Computed properties of BeAl2P2 (P63/mmc)

BeAl2P2 was built from MgIn2P2 (P63/mmc; itself a constructed crystal) by replacing In by Al, then replacing Mg by Be.

Method
Structure relaxed by r2SCAN in the program VASP. Relaxed separately: PBEsol (VASP) and the machine-learned potential MACE-MPA-0.

Computing times, on virtual CPUs of a shared Intel Xeon server
Method | k-points | One run
r2SCAN (VASP) | 11×11×2 | not given
r2SCAN (GPAW) | 11×11×2 | 2.5 min on 2 CPUs
PBEsol (VASP) | 11×11×2 | not given
MGGAC (VASP) | 11×11×2 | not given
r2SCAN+D3(BJ) (VASP) | 11×11×2 | not given
HSE06 (VASP) | 10×10×2 | not given
MACE-MPA-0 | n/a | under 1 s on 1 CPU
One run is the wall time to compute the 10-atom cell from scratch, at fixed geometry with those k-points, plus any analysis of its bands, orbitals and charges, which differs between methods. HSE06 (VASP) takes its exact exchange from every second k-point along each axis.

A machine-learned potential finds that this structure, once disturbed, distorts and gains at least 132 meV per atom. The formation energy's elemental references include orthorhombic P. The density of states is a broadened average over interpolated bands, and can be 20% or more from the value at the Fermi level itself.

Structure
data_BeAl2P2
_symmetry_space_group_name_H-M 'P63/mmc'
_symmetry_Int_Tables_number 194
_cell_length_a 3.58
_cell_length_b 3.58
_cell_length_c 15.355
_cell_angle_alpha 90
_cell_angle_beta 90
_cell_angle_gamma 120
loop_
_atom_site_label
_atom_site_fract_x
_atom_site_fract_y
_atom_site_fract_z
Be1 0 0 0
P1 0.6667 0.3333 0.0887
Al1 0.3333 0.6667 0.1657

Properties
Property | r2SCAN | PBEsol | MACE-MPA-0
Formation energy (eV/atom) | −0.107 | −0.079 | −0.081
Volume per atom (Å³) | 17.05 | 16.70 | 17.21
Density of states at E_F (states/eV per atom) | 0.07 | 0.10 | n/a
Highest phonon at Γ (cm⁻¹) | n/a | 464 | 376

It has no band gap in r2SCAN. It has none in HSE06 either.

Stability
At 0 K, r2SCAN finds it unstable against strain, though PBEsol finds no imaginary vibration at the zone centre.